Relaxed structures from a DFT study of these cases:
- HfCl4 adsorbed on a full inhibitor layer of pentanenitrile (bound by BuCN → C5H8N* + ½ H2; 2.7 per nm²) on bare W(110)
- the reaction HfCl4 → HfCl3* + Cl* at a full inhibitor layer of pentanenitrile (bound by BuCN → C5H8N* + ½ H2; 2.7 per nm²) on bare W(110)
- HfCl4 adsorbed on a full inhibitor layer of pentanenitrile (bound by BuCN → C5H8N* + ½ H2; 2.7 per nm²), less one molecule per cell, on bare W(110)

They can include metastable forms and reference structures, such as a clean host or a free molecule. Learned potentials proposed many of the starting structures, and made any amorphous part.

A slab (C20Cl4H32HfN4W84), relaxed in r2SCAN+rVV10 with the first 42 atoms held:
145
Lattice="12.9382 0 0 -5.9863 11.47 0 0 0 27.5" pbc="T T F"
W 3.862 0.273 6
W 11.586 0.819 6
W 6.373 1.365 6
W 1.159 1.912 6
W 8.883 2.458 6
W 3.669 3.004 6
W -1.545 3.55 6
W 6.179 4.096 6
W 0.965 4.643 6
W 8.69 5.189 6
W 3.476 5.735 6
W -1.738 6.281 6
W 5.986 6.827 6
W 0.772 7.374 6
W 8.497 7.92 6
W 3.283 8.466 6
W -1.931 9.012 6
W 5.793 9.558 6
W 0.579 10.104 6
W -4.635 10.651 6
W 3.09 11.197 6
W 0 0 8.235
W 7.724 0.546 8.235
W 2.51 1.092 8.235
W 10.235 1.639 8.235
W 5.021 2.185 8.235
W -0.193 2.731 8.235
W 7.531 3.277 8.235
W 2.317 3.823 8.235
W 10.042 4.37 8.235
W 4.828 4.916 8.235
W -0.386 5.462 8.235
W 7.338 6.008 8.235
W 2.124 6.554 8.235
W -3.09 7.101 8.235
W 4.635 7.647 8.235
W -0.579 8.193 8.235
W 7.145 8.739 8.235
W 1.931 9.285 8.235
W -3.283 9.832 8.235
W 4.441 10.378 8.235
W -0.772 10.924 8.235
W 6.373 1.35 10.447
W -1.763 6.262 10.419
W 3.868 0.27 10.491
W 11.597 0.817 10.488
W 1.157 1.916 10.517
W 8.887 2.481 10.478
W 3.679 3.004 10.469
W -1.537 3.552 10.477
W 6.183 4.096 10.467
W 0.943 4.636 10.463
W 8.687 5.205 10.46
W 3.466 5.732 10.517
W 5.976 6.835 10.495
W 0.77 7.376 10.47
W 8.5 7.931 10.476
W 3.29 8.477 10.478
W -1.917 9.013 10.483
W 5.806 9.551 10.458
W 0.592 10.123 10.472
W -4.63 10.636 10.454
W 3.092 11.197 10.47
W 7.702 0.578 12.639
W 2.481 1.072 12.616
W 10.201 1.687 12.613
W 5.045 2.219 12.623
W 7.544 3.324 12.59
W -0.442 5.473 12.594
W 7.36 5.99 12.632
W -3.019 7.069 12.624
W -0.557 8.215 12.581
W 7.169 8.797 12.648
W 4.481 10.352 12.599
W 2.292 3.848 12.723
W 4.825 4.945 12.742
W 2.117 6.644 12.659
W 1.917 9.282 12.675
W -3.24 9.83 12.728
W -0.002 0.03 12.756
W -0.202 2.703 12.764
W 10.053 4.363 12.814
W 4.629 7.566 12.802
W -0.816 10.884 12.774
N 3.366 2.352 13.919
N 1.255 5.305 13.9
N 8.136 7.329 13.911
N 2.765 10.624 13.925
C 9.527 0.286 14.118
C 3.987 3.559 14.215
C 0.447 4.225 14.246
C -3.977 8.401 14.199
H 5.906 0.212 14.387
H 5.074 8.53 14.445
H -0.691 1.952 14.811
C -2.019 10.417 14.805
C -0.322 0.888 14.854
C 4.961 6.218 14.852
H 5.971 5.829 15.039
H -2.914 11.012 15.018
C 10.311 4.344 15.057
H 10.505 3.269 15.178
C 4.979 7.691 15.247
C -0.833 11.275 15.193
H 1.754 1.455 15.342
H -1.393 8.382 15.272
H -1.297 6.06 15.375
C 10.047 0.557 15.516
H 8.195 3.993 15.46
H 5.623 10.544 15.516
H 4.857 0.757 15.639
H 2.974 5.803 15.594
C -3.511 8.575 15.632
C -2.099 9.14 15.646
C 11.513 0.154 15.684
C 4.096 3.966 15.668
C -0.088 4.29 15.674
H 8.684 5.654 15.722
C 0.915 0.905 15.763
H 9.921 1.613 15.772
C 9.017 4.62 15.828
C -1.436 5.036 15.752
C 3.999 5.479 15.794
H 5.874 7.942 15.825
H 4.08 7.972 15.797
H -0.137 10.722 15.831
H -4.743 11.349 15.952
H -0.213 3.294 16.1
H 5.064 3.624 16.057
H -3.557 7.614 16.153
H -4.182 9.263 16.162
H 3.452 11.456 16.227
H 3.314 3.468 16.254
H 0.648 4.821 16.288
H 11.748 0.31 16.747
H 0.686 1.342 16.746
H -1.813 9.355 16.684
H -1.664 5.139 16.824
H 4.234 5.765 16.829
H 9.139 4.412 16.902
Cl 7.123 1.916 17.367
Cl 1.021 9.703 18.192
Cl 3.822 0.346 18.405
Hf 6.116 0.307 18.67
Cl 6.58 0.782 20.87

A slab (C20Cl4H32HfN4W84), relaxed in r2SCAN+rVV10 with the first 42 atoms held:
145
Lattice="12.9382 0 0 -5.9863 11.47 0 0 0 27.5" pbc="T T F"
W 3.862 0.273 6
W 11.586 0.819 6
W 6.373 1.365 6
W 1.159 1.912 6
W 8.883 2.458 6
W 3.669 3.004 6
W -1.545 3.55 6
W 6.179 4.096 6
W 0.965 4.643 6
W 8.69 5.189 6
W 3.476 5.735 6
W -1.738 6.281 6
W 5.986 6.827 6
W 0.772 7.374 6
W 8.497 7.92 6
W 3.283 8.466 6
W -1.931 9.012 6
W 5.793 9.558 6
W 0.579 10.104 6
W -4.635 10.651 6
W 3.09 11.197 6
W 0 0 8.235
W 7.724 0.546 8.235
W 2.51 1.092 8.235
W 10.235 1.639 8.235
W 5.021 2.185 8.235
W -0.193 2.731 8.235
W 7.531 3.277 8.235
W 2.317 3.823 8.235
W 10.042 4.37 8.235
W 4.828 4.916 8.235
W -0.386 5.462 8.235
W 7.338 6.008 8.235
W 2.124 6.554 8.235
W -3.09 7.101 8.235
W 4.635 7.647 8.235
W -0.579 8.193 8.235
W 7.145 8.739 8.235
W 1.931 9.285 8.235
W -3.283 9.832 8.235
W 4.441 10.378 8.235
W -0.772 10.924 8.235
W 6.373 1.35 10.448
W -1.763 6.264 10.422
W 3.869 0.27 10.493
W 11.598 0.818 10.489
W 1.158 1.916 10.519
W 8.888 2.481 10.477
W 3.679 3.003 10.47
W -1.536 3.553 10.479
W 6.183 4.095 10.467
W 0.943 4.636 10.466
W 8.688 5.206 10.461
W 3.466 5.731 10.516
W 5.976 6.836 10.494
W 0.77 7.375 10.469
W 8.5 7.93 10.477
W 3.29 8.476 10.479
W -1.916 9.014 10.484
W 5.805 9.552 10.456
W 0.592 10.123 10.473
W -4.631 10.636 10.455
W 3.091 11.197 10.471
W 7.7 0.579 12.641
W 2.481 1.069 12.617
W 10.201 1.69 12.608
W 5.049 2.219 12.624
W 7.546 3.324 12.59
W -0.442 5.476 12.597
W 7.358 5.99 12.631
W -3.021 7.075 12.633
W -0.557 8.219 12.58
W 7.17 8.803 12.644
W 4.482 10.352 12.601
W 2.296 3.847 12.726
W 4.825 4.944 12.742
W 2.12 6.643 12.656
W 1.917 9.284 12.675
W -3.229 9.826 12.73
W -0.003 0.032 12.76
W -0.2 2.706 12.771
W 10.052 4.369 12.817
W 4.634 7.568 12.793
W -0.817 10.886 12.782
N 3.368 2.348 13.919
N 1.258 5.31 13.9
N 8.129 7.328 13.91
N 2.767 10.623 13.933
C 9.521 0.293 14.11
C 3.997 3.551 14.216
C -4.008 8.416 14.2
C 0.451 4.23 14.25
H 5.828 0.294 14.403
H 5.186 8.498 14.429
C -0.329 0.909 14.848
H -0.704 1.975 14.79
C 4.99 6.197 14.844
C -2.059 10.461 14.823
H 6.004 5.827 15.039
H -2.9 11.123 15.043
C 10.318 4.374 15.06
H 10.523 3.3 15.171
C 4.976 7.673 15.226
C -0.796 11.213 15.212
H 1.735 1.505 15.343
H -1.276 6.087 15.361
H -1.481 8.446 15.378
C 10.04 0.593 15.501
H 8.213 3.985 15.49
H 5.609 10.573 15.533
H 3.007 5.781 15.595
C -3.607 8.638 15.643
C 11.502 0.187 15.684
H 9.917 1.654 15.736
C 4.126 3.949 15.669
C -0.085 4.306 15.677
C -1.424 5.068 15.748
H 8.674 5.659 15.734
H 4.036 7.964 15.691
C -2.201 9.212 15.698
H -0.074 10.564 15.705
H 4.974 0.618 15.833
C 0.901 0.948 15.765
C 9.027 4.631 15.842
C 4.033 5.461 15.794
H 5.814 7.924 15.886
H 5.097 3.6 16.047
H -4.745 11.399 15.967
H -0.225 3.313 16.106
H -4.311 9.334 16.116
H 9.425 0.043 16.226
H -3.668 7.694 16.194
H 3.347 3.454 16.262
H 0.657 4.829 16.291
Cl 1.278 8.062 16.521
H 11.731 0.355 16.746
H 0.659 1.392 16.742
H -1.956 9.465 16.739
H -1.651 5.185 16.819
H 4.271 5.753 16.827
H 9.167 4.435 16.916
Cl 1.119 11.376 18.317
Hf 1.993 9.242 18.361
Cl 4.296 9.344 18.389
Cl 1.264 8.173 20.264

A slab (C20H32N4W84), relaxed in r2SCAN+rVV10 with the first 42 atoms held:
140
Lattice="12.9382 0 0 -5.9863 11.47 0 0 0 25" pbc="T T F"
W 3.862 0.273 6
W 11.586 0.819 6
W 6.373 1.365 6
W 1.159 1.912 6
W 8.883 2.458 6
W 3.669 3.004 6
W -1.545 3.55 6
W 6.179 4.096 6
W 0.965 4.643 6
W 8.69 5.189 6
W 3.476 5.735 6
W -1.738 6.281 6
W 5.986 6.827 6
W 0.772 7.374 6
W 8.497 7.92 6
W 3.283 8.466 6
W -1.931 9.012 6
W 5.793 9.558 6
W 0.579 10.104 6
W -4.635 10.651 6
W 3.09 11.197 6
W 0 0 8.235
W 7.724 0.546 8.235
W 2.51 1.092 8.235
W 10.235 1.639 8.235
W 5.021 2.185 8.235
W -0.193 2.731 8.235
W 7.531 3.277 8.235
W 2.317 3.823 8.235
W 10.042 4.37 8.235
W 4.828 4.916 8.235
W -0.386 5.462 8.235
W 7.338 6.008 8.235
W 2.124 6.554 8.235
W -3.09 7.101 8.235
W 4.635 7.647 8.235
W -0.579 8.193 8.235
W 7.145 8.739 8.235
W 1.931 9.285 8.235
W -3.283 9.832 8.235
W 4.441 10.378 8.235
W -0.772 10.924 8.235
W 6.372 1.35 10.448
W -1.764 6.264 10.42
W 3.869 0.271 10.495
W 11.597 0.817 10.487
W 1.158 1.915 10.518
W 8.887 2.481 10.477
W 3.679 3.004 10.471
W -1.537 3.553 10.477
W 6.182 4.095 10.468
W 0.943 4.636 10.464
W 8.687 5.206 10.46
W 3.468 5.731 10.518
W 5.975 6.836 10.496
W 0.77 7.375 10.469
W 8.5 7.93 10.478
W 3.29 8.476 10.479
W -1.917 9.014 10.485
W 5.806 9.551 10.456
W 0.591 10.123 10.473
W -4.629 10.636 10.456
W 3.092 11.197 10.469
W 7.701 0.579 12.639
W 2.481 1.068 12.618
W 10.201 1.689 12.608
W 5.048 2.219 12.626
W 7.545 3.325 12.59
W -0.444 5.475 12.594
W 7.358 5.991 12.632
W -3.019 7.072 12.631
W -0.556 8.217 12.58
W 7.17 8.801 12.647
W 4.481 10.353 12.599
W 2.293 3.847 12.724
W 4.825 4.947 12.746
W 2.116 6.642 12.658
W 1.916 9.282 12.672
W -3.226 9.826 12.733
W -0.002 0.03 12.757
W -0.202 2.704 12.766
W 10.05 4.367 12.814
W 4.63 7.57 12.8
W -0.814 10.885 12.785
N 3.369 2.35 13.918
N 1.252 5.305 13.898
N 8.132 7.329 13.91
N 2.767 10.625 13.922
C 9.523 0.292 14.112
C 3.986 3.56 14.217
C 0.444 4.226 14.247
C -3.994 8.411 14.2
H 5.869 0.258 14.417
H 5.124 8.519 14.446
C -0.33 0.898 14.848
H -0.707 1.962 14.794
C -2.031 10.448 14.833
C 4.957 6.215 14.857
C 10.308 4.359 15.057
H 5.968 5.842 15.058
H -2.874 11.104 15.061
H 10.511 3.284 15.165
C 4.944 7.691 15.244
C -0.77 11.202 15.227
H 1.735 1.495 15.337
H -1.291 6.073 15.363
H -1.45 8.425 15.361
C 10.039 0.576 15.508
H 8.201 3.974 15.483
H 5.612 10.559 15.52
H 2.967 5.794 15.588
C -3.577 8.618 15.641
C 11.504 0.17 15.683
H 9.919 1.635 15.75
C 4.093 3.962 15.671
C -0.093 4.297 15.673
C -1.436 5.053 15.747
H 8.665 5.646 15.732
H 4.01 7.977 15.728
C -2.169 9.188 15.693
H -0.055 10.559 15.739
H 4.992 0.618 15.83
C 0.903 0.937 15.761
C 9.016 4.617 15.838
C 3.992 5.475 15.795
H 5.795 7.941 15.887
H -4.741 11.387 15.957
H -0.228 3.302 16.099
H 5.058 3.618 16.065
H -4.273 9.312 16.128
H 9.426 0.016 16.225
H -3.637 7.668 16.183
H 3.307 3.465 16.252
H 0.646 4.821 16.289
H 11.739 0.331 16.745
H 0.665 1.379 16.739
H -1.919 9.429 16.736
H -1.664 5.165 16.818
H 4.219 5.765 16.831
H 9.154 4.417 16.912

A slab (C20H32N4W84), relaxed in r2SCAN+rVV10 with the first 42 atoms held:
140
Lattice="12.9382 0 0 -5.9863 11.47 0 0 0 25" pbc="T T F"
W 3.862 0.273 6
W 11.586 0.819 6
W 6.373 1.365 6
W 1.159 1.912 6
W 8.883 2.458 6
W 3.669 3.004 6
W -1.545 3.55 6
W 6.179 4.096 6
W 0.965 4.643 6
W 8.69 5.189 6
W 3.476 5.735 6
W -1.738 6.281 6
W 5.986 6.827 6
W 0.772 7.374 6
W 8.497 7.92 6
W 3.283 8.466 6
W -1.931 9.012 6
W 5.793 9.558 6
W 0.579 10.104 6
W -4.635 10.651 6
W 3.09 11.197 6
W 0 0 8.235
W 7.724 0.546 8.235
W 2.51 1.092 8.235
W 10.235 1.639 8.235
W 5.021 2.185 8.235
W -0.193 2.731 8.235
W 7.531 3.277 8.235
W 2.317 3.823 8.235
W 10.042 4.37 8.235
W 4.828 4.916 8.235
W -0.386 5.462 8.235
W 7.338 6.008 8.235
W 2.124 6.554 8.235
W -3.09 7.101 8.235
W 4.635 7.647 8.235
W -0.579 8.193 8.235
W 7.145 8.739 8.235
W 1.931 9.285 8.235
W -3.283 9.832 8.235
W 4.441 10.378 8.235
W -0.772 10.924 8.235
W 6.372 1.35 10.448
W -1.764 6.264 10.421
W 3.869 0.27 10.494
W 11.597 0.818 10.488
W 1.158 1.915 10.519
W 8.887 2.481 10.478
W 3.679 3.003 10.47
W -1.536 3.553 10.478
W 6.182 4.095 10.468
W 0.944 4.636 10.465
W 8.687 5.206 10.461
W 3.467 5.731 10.516
W 5.975 6.836 10.495
W 0.77 7.375 10.469
W 8.5 7.931 10.477
W 3.29 8.476 10.479
W -1.916 9.014 10.485
W 5.806 9.552 10.457
W 0.592 10.123 10.473
W -4.63 10.636 10.455
W 3.091 11.197 10.47
W 7.701 0.579 12.639
W 2.483 1.069 12.618
W 10.201 1.689 12.609
W 5.048 2.219 12.626
W 7.545 3.326 12.59
W -0.443 5.474 12.594
W 7.358 5.991 12.632
W -3.021 7.073 12.63
W -0.556 8.217 12.581
W 7.17 8.801 12.646
W 4.481 10.353 12.598
W 2.294 3.847 12.726
W 4.824 4.946 12.743
W 2.118 6.642 12.658
W 1.916 9.283 12.674
W -3.23 9.827 12.73
W -0.002 0.031 12.758
W -0.202 2.705 12.768
W 10.052 4.367 12.816
W 4.631 7.569 12.798
W -0.815 10.884 12.785
N 3.368 2.35 13.92
N 1.255 5.306 13.899
N 8.132 7.329 13.912
N 2.767 10.623 13.924
C 9.523 0.29 14.113
C 3.993 3.555 14.216
C 0.447 4.227 14.248
C -3.996 8.412 14.2
H 5.873 0.25 14.414
H 5.131 8.516 14.444
C -0.329 0.902 14.848
H -0.706 1.966 14.794
C -2.033 10.449 14.829
C 4.967 6.214 14.854
H 5.981 5.846 15.049
H -2.885 11.097 15.047
C 10.31 4.354 15.06
H 10.514 3.28 15.174
C 4.949 7.689 15.243
C -0.784 11.22 15.227
H 1.734 1.5 15.34
H -1.294 6.072 15.364
H -1.448 8.426 15.361
C 10.04 0.576 15.508
H 8.204 3.966 15.486
H 5.615 10.562 15.522
H 2.983 5.786 15.595
C -3.576 8.62 15.64
C 11.505 0.173 15.683
H 9.917 1.635 15.749
C 4.113 3.958 15.669
C -0.091 4.298 15.674
C -1.436 5.051 15.749
H 8.664 5.641 15.725
H 4.012 7.974 15.723
C -2.168 9.19 15.692
H 4.966 0.651 15.801
C 0.904 0.938 15.761
C 9.017 4.614 15.839
C 4.01 5.47 15.796
H -0.074 10.592 15.767
H 5.797 7.941 15.889
H -4.739 11.389 15.954
H -0.224 3.304 16.101
H 5.084 3.616 16.052
H -4.272 9.315 16.127
H 9.429 0.015 16.226
H -3.636 7.671 16.182
H 3.335 3.458 16.259
H 0.647 4.825 16.29
H 11.739 0.337 16.744
H 0.664 1.376 16.741
H -1.92 9.433 16.734
H -1.663 5.163 16.82
H 4.242 5.758 16.83
H 9.155 4.422 16.914

A slab (C20Cl4H32HfN4W84), relaxed in r2SCAN+rVV10 with the first 42 atoms held:
145
Lattice="12.9382 0 0 -5.9863 11.47 0 0 0 27.5" pbc="T T F"
W 3.862 0.273 6
W 11.586 0.819 6
W 6.373 1.365 6
W 1.159 1.912 6
W 8.883 2.458 6
W 3.669 3.004 6
W -1.545 3.55 6
W 6.179 4.096 6
W 0.965 4.643 6
W 8.69 5.189 6
W 3.476 5.735 6
W -1.738 6.281 6
W 5.986 6.827 6
W 0.772 7.374 6
W 8.497 7.92 6
W 3.283 8.466 6
W -1.931 9.012 6
W 5.793 9.558 6
W 0.579 10.104 6
W -4.635 10.651 6
W 3.09 11.197 6
W 0 0 8.235
W 7.724 0.546 8.235
W 2.51 1.092 8.235
W 10.235 1.639 8.235
W 5.021 2.185 8.235
W -0.193 2.731 8.235
W 7.531 3.277 8.235
W 2.317 3.823 8.235
W 10.042 4.37 8.235
W 4.828 4.916 8.235
W -0.386 5.462 8.235
W 7.338 6.008 8.235
W 2.124 6.554 8.235
W -3.09 7.101 8.235
W 4.635 7.647 8.235
W -0.579 8.193 8.235
W 7.145 8.739 8.235
W 1.931 9.285 8.235
W -3.283 9.832 8.235
W 4.441 10.378 8.235
W -0.772 10.924 8.235
W 6.368 1.356 10.436
W -1.758 6.269 10.428
W 5.806 9.539 10.435
W 3.864 0.273 10.486
W 11.596 0.816 10.485
W 1.156 1.917 10.51
W 8.879 2.472 10.482
W 3.676 3.009 10.465
W -1.545 3.541 10.492
W 6.183 4.089 10.464
W 0.94 4.642 10.458
W 8.696 5.193 10.469
W 3.474 5.737 10.513
W 5.983 6.831 10.487
W 0.778 7.387 10.474
W 8.509 7.916 10.473
W 3.284 8.483 10.478
W -1.918 9.014 10.486
W 0.596 10.125 10.494
W -4.64 10.631 10.453
W 3.081 11.185 10.485
W 2.482 1.071 12.599
W 10.203 1.653 12.628
W 5.048 2.228 12.626
W 7.539 3.293 12.601
W -0.432 5.479 12.586
W 7.364 5.972 12.623
W 2.151 6.65 12.62
W -3.025 7.082 12.647
W -0.552 8.227 12.59
W 7.162 8.8 12.634
W 4.532 10.321 12.592
W 0.007 0.035 12.749
W 7.663 0.576 12.675
W 2.317 3.846 12.714
W 4.839 4.944 12.735
W -3.245 9.808 12.717
W -0.861 10.918 12.739
W -0.164 2.718 12.759
W 10.054 4.368 12.823
W 4.643 7.582 12.8
W 1.916 9.337 12.782
N 3.361 2.358 13.902
N 1.289 5.337 13.861
N 8.108 7.312 13.892
C 9.577 0.038 14.064
C 3.998 3.555 14.211
C 0.483 4.27 14.239
C -4.08 8.428 14.194
N 2.31 10.914 14.34
H 5.759 0.187 14.465
H 10.396 2.04 14.534
H 5.014 8.525 14.455
H -0.393 2.178 14.679
C -0.16 1.065 14.776
C 5.019 6.175 14.831
C -2.273 10.524 14.773
H -3.136 11.181 14.91
C 10.202 1.004 15.018
H 6.027 5.776 15.009
C 10.38 4.558 15.07
Cl 0.982 8.402 15.085
C 5.05 7.644 15.226
C -1.07 11.352 15.193
H 10.579 3.499 15.268
H -1.137 6.238 15.259
H 1.924 1.47 15.378
C 11.553 0.606 15.592
H 4.651 0.859 15.602
H 8.285 4.193 15.555
H 3.034 5.8 15.602
H -1.683 8.601 15.603
C -3.818 8.737 15.646
C 4.123 3.945 15.664
C -0.04 4.411 15.666
C -1.335 5.253 15.705
H 8.749 5.873 15.73
H 5.98 7.916 15.733
H 5.608 10.993 15.724
C 1.007 1.041 15.771
H 9.492 1.327 15.784
C 4.056 5.457 15.79
C -2.448 9.365 15.768
C 9.104 4.852 15.865
H 4.201 7.889 15.86
H -4.59 9.428 16.007
H -0.571 10.792 15.995
H 1.206 0.013 16.083
H -0.247 3.442 16.125
H 5.083 3.576 16.051
H 3.331 3.463 16.25
H 0.731 4.905 16.268
H -3.893 7.829 16.251
Hf 1.74 10.499 16.366
H 11.625 1.04 16.6
H 0.751 1.592 16.686
H -1.544 5.448 16.767
H 4.309 5.744 16.819
H -2.304 9.74 16.787
H 9.267 4.69 16.94
Cl 7.312 1.273 16.983
Cl 3.753 9.996 17.395
Cl 0.304 9.576 18.04

A slab (C20Cl4H32HfN4W84), relaxed in r2SCAN+rVV10 with the first 42 atoms held:
145
Lattice="12.9382 0 0 -5.9863 11.47 0 0 0 27.5" pbc="T T F"
W 3.862 0.273 6
W 11.586 0.819 6
W 6.373 1.365 6
W 1.159 1.912 6
W 8.883 2.458 6
W 3.669 3.004 6
W -1.545 3.55 6
W 6.179 4.096 6
W 0.965 4.643 6
W 8.69 5.189 6
W 3.476 5.735 6
W -1.738 6.281 6
W 5.986 6.827 6
W 0.772 7.374 6
W 8.497 7.92 6
W 3.283 8.466 6
W -1.931 9.012 6
W 5.793 9.558 6
W 0.579 10.104 6
W -4.635 10.651 6
W 3.09 11.197 6
W 0 0 8.235
W 7.724 0.546 8.235
W 2.51 1.092 8.235
W 10.235 1.639 8.235
W 5.021 2.185 8.235
W -0.193 2.731 8.235
W 7.531 3.277 8.235
W 2.317 3.823 8.235
W 10.042 4.37 8.235
W 4.828 4.916 8.235
W -0.386 5.462 8.235
W 7.338 6.008 8.235
W 2.124 6.554 8.235
W -3.09 7.101 8.235
W 4.635 7.647 8.235
W -0.579 8.193 8.235
W 7.145 8.739 8.235
W 1.931 9.285 8.235
W -3.283 9.832 8.235
W 4.441 10.378 8.235
W -0.772 10.924 8.235
W -1.754 6.29 10.449
W 3.298 8.465 10.446
W 5.794 9.551 10.442
W 3.864 0.266 10.492
W 11.597 0.818 10.49
W 6.383 1.358 10.454
W 1.164 1.911 10.525
W 8.883 2.467 10.487
W 3.674 2.999 10.475
W -1.537 3.553 10.474
W 6.177 4.091 10.458
W 0.94 4.636 10.462
W 8.69 5.195 10.463
W 3.465 5.73 10.506
W 5.974 6.834 10.482
W 0.771 7.376 10.477
W 8.509 7.926 10.475
W -1.918 9.006 10.482
W 0.581 10.123 10.487
W -4.634 10.631 10.454
W 3.1 11.197 10.465
W 2.5 1.028 12.642
W 10.211 1.675 12.59
W 5.037 2.212 12.604
W 7.563 3.343 12.626
W -0.433 5.462 12.589
W 7.342 5.973 12.608
W 7.127 8.815 12.612
W 1.979 9.268 12.601
W 4.476 10.34 12.608
W -0.001 0.038 12.747
W 7.652 0.587 12.747
W 2.266 3.847 12.722
W 4.813 4.946 12.708
W 2.129 6.644 12.66
W -3.043 7.096 12.658
W -0.52 8.239 12.736
W -3.243 9.795 12.748
W -0.811 10.895 12.71
W -0.209 2.704 12.773
W 10.047 4.368 12.815
W 4.625 7.561 12.796
N 3.362 2.37 13.897
N 1.255 5.3 13.896
N 8.099 7.306 13.867
C 9.585 0.247 14.094
N 2.692 10.62 14.101
C 3.967 3.586 14.187
C 0.424 4.235 14.249
C -4.209 8.482 14.201
H 5.403 0.251 14.522
H 4.91 8.492 14.499
H -0.761 2.005 14.733
Cl 7.117 2.176 14.739
H 2.612 0.107 14.794
C -0.296 0.971 14.835
C 5.014 6.176 14.805
C -2.68 10.724 14.788
H 5.985 5.671 14.93
C 10.203 4.391 15.065
H 10.159 3.3 15.178
C 5.256 7.622 15.193
C -1.362 11.305 15.247
Cl -0.491 7.962 15.263
Hf 1.203 9.737 15.341
H 1.686 1.749 15.446
H 8.046 4.697 15.393
H 6.307 7.835 15.371
C 10.111 0.637 15.457
H 5.649 10.598 15.47
H 10.018 1.71 15.641
C 4.069 3.989 15.64
H 3.01 5.859 15.574
C -4.307 8.941 15.642
C 11.554 0.207 15.65
C -0.112 4.257 15.671
H -1.427 5.96 15.663
H 7.688 9.491 15.749
C 0.861 1.149 15.827
C -1.502 4.892 15.837
C 9.005 4.953 15.84
C 4.023 5.501 15.761
H 4.518 0.743 15.855
H 9.057 6.044 15.888
H -0.884 10.59 15.926
H 5.014 3.604 16.046
C -3.129 9.821 15.963
H 1.237 0.174 16.128
H -0.145 3.253 16.081
H 4.662 7.893 16.064
H 9.49 0.159 16.217
H 3.259 3.519 16.21
H -2.297 9.172 16.225
H 0.59 4.832 16.288
H 8.576 8.083 16.322
H 11.777 0.348 16.716
H 0.508 1.616 16.755
H 4.275 5.787 16.79
Cl 2.43 8.321 16.767
H -3.321 10.439 16.85
H 9.007 4.581 16.874
H -1.722 4.794 16.912
Cl 1.172 11.384 17.095

A slab (C20Cl4H32HfN4W84), relaxed in r2SCAN+rVV10 with the first 42 atoms held:
145
Lattice="12.9382 0 0 -5.9863 11.47 0 0 0 27.5" pbc="T T F"
W 3.862 0.273 6
W 11.586 0.819 6
W 6.373 1.365 6
W 1.159 1.912 6
W 8.883 2.458 6
W 3.669 3.004 6
W -1.545 3.55 6
W 6.179 4.096 6
W 0.965 4.643 6
W 8.69 5.189 6
W 3.476 5.735 6
W -1.738 6.281 6
W 5.986 6.827 6
W 0.772 7.374 6
W 8.497 7.92 6
W 3.283 8.466 6
W -1.931 9.012 6
W 5.793 9.558 6
W 0.579 10.104 6
W -4.635 10.651 6
W 3.09 11.197 6
W 0 0 8.235
W 7.724 0.546 8.235
W 2.51 1.092 8.235
W 10.235 1.639 8.235
W 5.021 2.185 8.235
W -0.193 2.731 8.235
W 7.531 3.277 8.235
W 2.317 3.823 8.235
W 10.042 4.37 8.235
W 4.828 4.916 8.235
W -0.386 5.462 8.235
W 7.338 6.008 8.235
W 2.124 6.554 8.235
W -3.09 7.101 8.235
W 4.635 7.647 8.235
W -0.579 8.193 8.235
W 7.145 8.739 8.235
W 1.931 9.285 8.235
W -3.283 9.832 8.235
W 4.441 10.378 8.235
W -0.772 10.924 8.235
W 6.382 1.358 10.449
W 3.298 8.468 10.444
W 5.791 9.555 10.436
W 3.864 0.265 10.492
W 11.596 0.822 10.492
W 1.165 1.911 10.525
W 8.884 2.47 10.489
W 3.676 2.998 10.472
W -1.543 3.558 10.49
W 6.18 4.091 10.46
W 0.941 4.636 10.462
W 8.693 5.191 10.473
W 3.468 5.729 10.501
W -1.757 6.288 10.455
W 5.977 6.836 10.48
W 0.772 7.377 10.472
W 8.51 7.926 10.476
W -1.919 9.006 10.479
W 0.578 10.123 10.485
W -4.635 10.631 10.454
W 3.097 11.196 10.463
W 2.505 1.02 12.648
W 10.219 1.681 12.579
W 5.045 2.208 12.601
W 7.564 3.348 12.623
W -0.411 5.462 12.582
W 7.336 5.979 12.612
W 2.142 6.649 12.65
W 7.114 8.823 12.603
W 1.971 9.266 12.602
W 4.478 10.34 12.607
W -0.003 0.042 12.746
W 7.649 0.591 12.745
W 2.293 3.836 12.714
W 4.818 4.948 12.704
W -3.05 7.104 12.658
W -0.529 8.236 12.729
W -0.81 10.889 12.706
W -0.191 2.712 12.789
W 4.625 7.565 12.79
W -3.249 9.8 12.752
W 10.07 4.388 12.875
N 3.375 2.37 13.894
N 1.304 5.291 13.865
N 8.071 7.335 13.857
C 9.544 0.229 14.059
N 2.67 10.596 14.123
C 3.993 3.579 14.185
C -4.235 8.505 14.202
C 0.442 4.265 14.257
H 5.368 0.25 14.526
H 4.865 8.496 14.501
H -0.732 2.049 14.643
H 2.6 0.143 14.823
C -0.304 0.995 14.804
Cl 7.127 2.186 14.75
H 9.593 3.692 14.831
C 5.033 6.18 14.808
C -2.716 10.742 14.801
H 6.018 5.705 14.943
C 10.293 4.567 15.061
C 5.224 7.637 15.198
Cl -0.596 7.853 15.241
Hf 1.164 9.637 15.311
C -1.374 11.272 15.253
C 10.063 0.775 15.361
H 1.677 1.762 15.425
H 9.995 1.867 15.37
H 6.263 7.885 15.392
H 8.522 5.789 15.466
C 11.491 0.338 15.647
C 4.116 3.973 15.637
H 3.038 5.828 15.578
C -4.371 8.983 15.635
H 5.568 10.716 15.566
C -0.048 4.422 15.684
H 7.637 9.56 15.701
C 0.821 1.224 15.824
C 4.055 5.483 15.763
H 4.541 0.677 15.914
C -1.497 4.009 15.944
H 0.091 5.473 15.945
C 9.469 5.518 15.922
H -0.897 10.512 15.884
H 11.393 2.922 15.957
H 5.07 3.595 16.026
C -3.183 9.842 15.971
H -2.905 6.437 16.111
H 4.607 7.887 16.06
H 1.156 0.269 16.229
H 9.401 0.444 16.165
H 3.32 3.495 16.219
H -2.361 9.178 16.233
H 8.471 8.137 16.323
H 0.598 3.856 16.364
H 11.68 0.571 16.703
H 0.437 1.789 16.681
Cl 2.323 8.173 16.749
H 4.305 5.77 16.792
H 9.256 5.068 16.9
H -3.37 10.459 16.861
H -1.703 4.299 16.98
Cl 1.192 11.296 17.059
